Relaxed structures from a DFT study of gaseous ZnH(vinyl); name: hydrido(vinyl)zinc

They can include metastable forms and fragments. An ion may have rearranged or come apart. Learned potentials proposed many of the starting structures.

The neutral form of ZnH(vinyl) (2 C, 4 H and 1 Zn atoms, singlet), relaxed in ωB97X-D3(BJ):
7
pbc="F F F"
Zn -0.772 -0.617 1.4
H -1.11 -0.943 2.865
C 0.735 0.552 -0.762
C -0.321 -0.192 -0.427
H 0.981 0.785 -1.797
H 1.415 0.97 -0.022
H -0.928 -0.555 -1.258

The cation of ZnH(vinyl) (2 C, 4 H and 1 Zn atoms, charge +1, doublet), relaxed in ωB97X-D3(BJ):
7
pbc="F F F"
Zn -1.086 -0.306 1.298
H -1.762 -0.301 2.654
C 0.96 0.346 -0.657
C -0.163 -0.358 -0.539
H 1.08 1.058 -1.481
H 1.779 0.299 0.062
H -0.806 -0.737 -1.337

The anion of ZnH(vinyl) (2 C, 4 H and 1 Zn atoms, charge -1, doublet), relaxed in ωB97X-D3(BJ):
7
pbc="F F F"
Zn 1.429 0.902 -0.826
H 2.813 0.688 -0.029
C -0.755 -0.543 0.536
C -0.44 0.237 -0.505
H -0.005 -0.856 1.263
H -1.767 -0.913 0.728
H -1.275 0.485 -1.166
